Relaxed structures from a DFT study of CN adsorbed on Rh(111)

They can include metastable forms and reference structures, such as a clean host or a free molecule. Learned potentials proposed many of the starting structures, and made any amorphous part.

A slab (CNRh64), relaxed in rev-vdW-DF2 with the first 32 atoms held:
66
Lattice="10.7803 0 0 -5.3901 9.336 0 0 0 22.5" pbc="T T F"
Rh 0 1.556 6
Rh 2.695 1.556 6
Rh 5.39 1.556 6
Rh 8.085 1.556 6
Rh -1.347 3.89 6
Rh 1.347 3.89 6
Rh 4.043 3.89 6
Rh 6.738 3.89 6
Rh -2.695 6.224 6
Rh 0 6.224 6
Rh 2.695 6.224 6
Rh 5.39 6.224 6
Rh -4.043 8.558 6
Rh -1.348 8.558 6
Rh 1.348 8.558 6
Rh 4.043 8.558 6
Rh 1.347 0.778 8.2
Rh 4.043 0.778 8.2
Rh 6.738 0.778 8.2
Rh 9.433 0.778 8.2
Rh 0 3.112 8.2
Rh 2.695 3.112 8.2
Rh 5.39 3.112 8.2
Rh 8.085 3.112 8.2
Rh -1.347 5.446 8.2
Rh 1.347 5.446 8.2
Rh 4.043 5.446 8.2
Rh 6.738 5.446 8.2
Rh -2.695 7.78 8.2
Rh 0 7.78 8.2
Rh 2.695 7.78 8.2
Rh 5.39 7.78 8.2
Rh 2.689 0.014 10.361
Rh 5.384 0.007 10.367
Rh 8.079 0.003 10.363
Rh 10.771 0.005 10.362
Rh 4.039 2.344 10.372
Rh 6.731 2.338 10.362
Rh 9.427 2.338 10.363
Rh 1.34 2.355 10.388
Rh -0.002 4.671 10.369
Rh 2.691 4.67 10.357
Rh 5.381 4.666 10.371
Rh 8.076 4.67 10.367
Rh -1.344 7 10.362
Rh 1.344 7.002 10.368
Rh 4.021 6.998 10.389
Rh 6.722 7.001 10.361
Rh 2.687 1.528 12.526
Rh 5.39 1.55 12.536
Rh -0.016 1.554 12.529
Rh 8.08 1.559 12.527
Rh -1.374 3.889 12.529
Rh 6.743 3.893 12.536
Rh -2.706 6.231 12.525
Rh 5.411 6.245 12.526
Rh -0.047 6.251 12.531
Rh -4.046 8.56 12.523
Rh -1.359 8.564 12.525
Rh 1.336 8.582 12.529
Rh 4.036 8.573 12.53
Rh 1.299 3.876 12.582
Rh 4.092 3.861 12.612
Rh 2.684 6.272 12.582
C 2.897 4.553 13.966
N 1.932 5.105 14.492

A slab (CNRh64), relaxed in rev-vdW-DF2 with the first 32 atoms held:
66
Lattice="10.7803 0 0 -5.3901 9.336 0 0 0 22.5" pbc="T T F"
Rh 0 1.556 6
Rh 2.695 1.556 6
Rh 5.39 1.556 6
Rh 8.085 1.556 6
Rh -1.347 3.89 6
Rh 1.347 3.89 6
Rh 4.043 3.89 6
Rh 6.738 3.89 6
Rh -2.695 6.224 6
Rh 0 6.224 6
Rh 2.695 6.224 6
Rh 5.39 6.224 6
Rh -4.043 8.558 6
Rh -1.348 8.558 6
Rh 1.348 8.558 6
Rh 4.043 8.558 6
Rh 1.347 0.778 8.2
Rh 4.043 0.778 8.2
Rh 6.738 0.778 8.2
Rh 9.433 0.778 8.2
Rh 0 3.112 8.2
Rh 2.695 3.112 8.2
Rh 5.39 3.112 8.2
Rh 8.085 3.112 8.2
Rh -1.347 5.446 8.2
Rh 1.347 5.446 8.2
Rh 4.043 5.446 8.2
Rh 6.738 5.446 8.2
Rh -2.695 7.78 8.2
Rh 0 7.78 8.2
Rh 2.695 7.78 8.2
Rh 5.39 7.78 8.2
Rh 5.382 0 10.359
Rh 8.079 0.001 10.363
Rh 1.34 2.335 10.363
Rh 4.035 2.338 10.364
Rh 9.423 2.341 10.367
Rh 6.733 2.353 10.392
Rh -0.013 4.669 10.366
Rh 2.689 4.666 10.362
Rh 5.388 4.672 10.36
Rh 8.076 4.675 10.37
Rh -1.36 6.999 10.376
Rh 1.34 7.003 10.36
Rh 4.052 6.995 10.39
Rh 6.734 6.999 10.372
Rh -2.706 9.333 10.366
Rh 5.388 9.335 10.365
Rh 5.374 1.538 12.527
Rh -0.015 1.554 12.528
Rh 2.68 1.552 12.527
Rh 8.075 1.551 12.531
Rh -1.332 3.867 12.537
Rh 1.33 3.89 12.527
Rh 3.988 3.869 12.531
Rh 0.003 6.229 12.529
Rh 2.659 6.228 12.53
Rh -4.061 8.591 12.536
Rh -1.35 8.569 12.527
Rh 1.337 8.561 12.526
Rh 4.025 8.566 12.531
Rh 6.689 3.835 12.585
Rh 5.302 6.225 12.589
Rh -2.627 6.265 12.599
C 6.957 5.595 13.955
N 5.996 5.037 14.474

A slab (CNRh64), relaxed in rev-vdW-DF2 with the first 32 atoms held:
66
Lattice="10.7803 0 0 -5.3901 9.336 0 0 0 22.5" pbc="T T F"
Rh 0 1.556 6
Rh 2.695 1.556 6
Rh 5.39 1.556 6
Rh 8.085 1.556 6
Rh -1.347 3.89 6
Rh 1.347 3.89 6
Rh 4.043 3.89 6
Rh 6.738 3.89 6
Rh -2.695 6.224 6
Rh 0 6.224 6
Rh 2.695 6.224 6
Rh 5.39 6.224 6
Rh -4.043 8.558 6
Rh -1.348 8.558 6
Rh 1.348 8.558 6
Rh 4.043 8.558 6
Rh 1.347 0.778 8.2
Rh 4.043 0.778 8.2
Rh 6.738 0.778 8.2
Rh 9.433 0.778 8.2
Rh 0 3.112 8.2
Rh 2.695 3.112 8.2
Rh 5.39 3.112 8.2
Rh 8.085 3.112 8.2
Rh -1.347 5.446 8.2
Rh 1.347 5.446 8.2
Rh 4.043 5.446 8.2
Rh 6.738 5.446 8.2
Rh -2.695 7.78 8.2
Rh 0 7.78 8.2
Rh 2.695 7.78 8.2
Rh 5.39 7.78 8.2
Rh 5.383 0.001 10.36
Rh 1.337 2.331 10.366
Rh 4.034 2.334 10.359
Rh 6.731 2.335 10.363
Rh 9.43 2.333 10.365
Rh -0.008 4.669 10.363
Rh 2.687 4.672 10.365
Rh 5.385 4.687 10.392
Rh 8.076 4.675 10.367
Rh -1.361 7.003 10.366
Rh 1.341 7 10.362
Rh 4.04 7.006 10.36
Rh 6.728 7.01 10.37
Rh -2.708 9.333 10.376
Rh 2.705 9.33 10.389
Rh 5.387 9.333 10.372
Rh -0.019 1.59 12.536
Rh 2.693 1.567 12.527
Rh 5.379 1.559 12.526
Rh 8.068 1.565 12.531
Rh -1.363 3.889 12.528
Rh 1.332 3.886 12.527
Rh 4.026 3.872 12.527
Rh 6.728 3.885 12.531
Rh -2.68 6.202 12.537
Rh -0.017 6.225 12.527
Rh 2.641 6.203 12.532
Rh -1.344 8.563 12.529
Rh 1.312 8.563 12.529
Rh 5.342 6.169 12.585
Rh -3.975 8.6 12.599
Rh 3.954 8.559 12.589
C 5.609 7.931 13.955
N 4.652 7.368 14.476

A slab (CNRh64), relaxed in rev-vdW-DF2 with the first 32 atoms held:
66
Lattice="10.7803 0 0 -5.3901 9.336 0 0 0 22.5" pbc="T T F"
Rh 0 1.556 6
Rh 2.695 1.556 6
Rh 5.39 1.556 6
Rh 8.085 1.556 6
Rh -1.347 3.89 6
Rh 1.347 3.89 6
Rh 4.043 3.89 6
Rh 6.738 3.89 6
Rh -2.695 6.224 6
Rh 0 6.224 6
Rh 2.695 6.224 6
Rh 5.39 6.224 6
Rh -4.043 8.558 6
Rh -1.348 8.558 6
Rh 1.348 8.558 6
Rh 4.043 8.558 6
Rh 1.347 0.778 8.2
Rh 4.043 0.778 8.2
Rh 6.738 0.778 8.2
Rh 9.433 0.778 8.2
Rh 0 3.112 8.2
Rh 2.695 3.112 8.2
Rh 5.39 3.112 8.2
Rh 8.085 3.112 8.2
Rh -1.347 5.446 8.2
Rh 1.347 5.446 8.2
Rh 4.043 5.446 8.2
Rh 6.738 5.446 8.2
Rh -2.695 7.78 8.2
Rh 0 7.78 8.2
Rh 2.695 7.78 8.2
Rh 5.39 7.78 8.2
Rh 2.69 0.01 10.365
Rh 5.387 0 10.368
Rh 8.081 0 10.364
Rh 10.771 0.002 10.364
Rh 1.345 2.34 10.372
Rh 4.037 2.338 10.367
Rh 6.732 2.335 10.362
Rh 9.428 2.334 10.362
Rh 0.011 4.657 10.386
Rh 2.69 4.674 10.358
Rh 5.372 4.658 10.384
Rh 8.08 4.668 10.366
Rh -1.342 6.997 10.359
Rh 1.35 7.001 10.374
Rh 4.032 7 10.377
Rh 6.724 6.999 10.36
Rh -0.019 1.549 12.529
Rh 2.69 1.519 12.527
Rh 5.397 1.547 12.531
Rh 8.079 1.56 12.528
Rh -1.366 3.889 12.531
Rh 6.743 3.889 12.532
Rh -2.704 6.229 12.525
Rh -0.041 6.245 12.528
Rh 5.413 6.24 12.525
Rh -4.049 8.558 12.523
Rh -1.358 8.56 12.526
Rh 1.335 8.575 12.535
Rh 4.04 8.574 12.534
Rh 1.305 3.876 12.581
Rh 4.075 3.867 12.584
Rh 2.683 6.291 12.611
C 2.698 4.917 13.971
N 2.699 3.804 14.494

A slab (CNRh64), relaxed in rev-vdW-DF2 with the first 32 atoms held:
66
Lattice="10.7803 0 0 -5.3901 9.336 0 0 0 22.5" pbc="T T F"
Rh 0 1.556 6
Rh 2.695 1.556 6
Rh 5.39 1.556 6
Rh 8.085 1.556 6
Rh -1.347 3.89 6
Rh 1.347 3.89 6
Rh 4.043 3.89 6
Rh 6.738 3.89 6
Rh -2.695 6.224 6
Rh 0 6.224 6
Rh 2.695 6.224 6
Rh 5.39 6.224 6
Rh -4.043 8.558 6
Rh -1.348 8.558 6
Rh 1.348 8.558 6
Rh 4.043 8.558 6
Rh 1.347 0.778 8.2
Rh 4.043 0.778 8.2
Rh 6.738 0.778 8.2
Rh 9.433 0.778 8.2
Rh 0 3.112 8.2
Rh 2.695 3.112 8.2
Rh 5.39 3.112 8.2
Rh 8.085 3.112 8.2
Rh -1.347 5.446 8.2
Rh 1.347 5.446 8.2
Rh 4.043 5.446 8.2
Rh 6.738 5.446 8.2
Rh -2.695 7.78 8.2
Rh 0 7.78 8.2
Rh 2.695 7.78 8.2
Rh 5.39 7.78 8.2
Rh -0.004 0.009 10.371
Rh 2.688 0.004 10.362
Rh 5.385 0.004 10.363
Rh 8.078 0.021 10.388
Rh 1.337 2.332 10.371
Rh 4.033 2.336 10.367
Rh 6.736 2.337 10.368
Rh 9.429 2.337 10.358
Rh -0.022 4.664 10.388
Rh 2.68 4.667 10.361
Rh 5.394 4.666 10.363
Rh 8.082 4.668 10.368
Rh -1.354 7.005 10.363
Rh 1.338 7.007 10.362
Rh 4.036 7.016 10.361
Rh 6.732 7.009 10.367
Rh 2.7 1.559 12.536
Rh 5.363 1.554 12.529
Rh 1.367 3.911 12.526
Rh 4.032 3.897 12.525
Rh 6.692 3.917 12.531
Rh -2.707 6.248 12.529
Rh -0.006 6.24 12.529
Rh 2.691 6.226 12.523
Rh 5.379 6.23 12.525
Rh 4.035 8.53 12.525
Rh -4.043 8.552 12.536
Rh -1.353 8.561 12.527
Rh 1.331 8.555 12.529
Rh 0.048 1.528 12.613
Rh 8.037 1.541 12.581
Rh -1.359 3.939 12.581
C -1.149 2.219 13.967
N 8.666 2.776 14.487
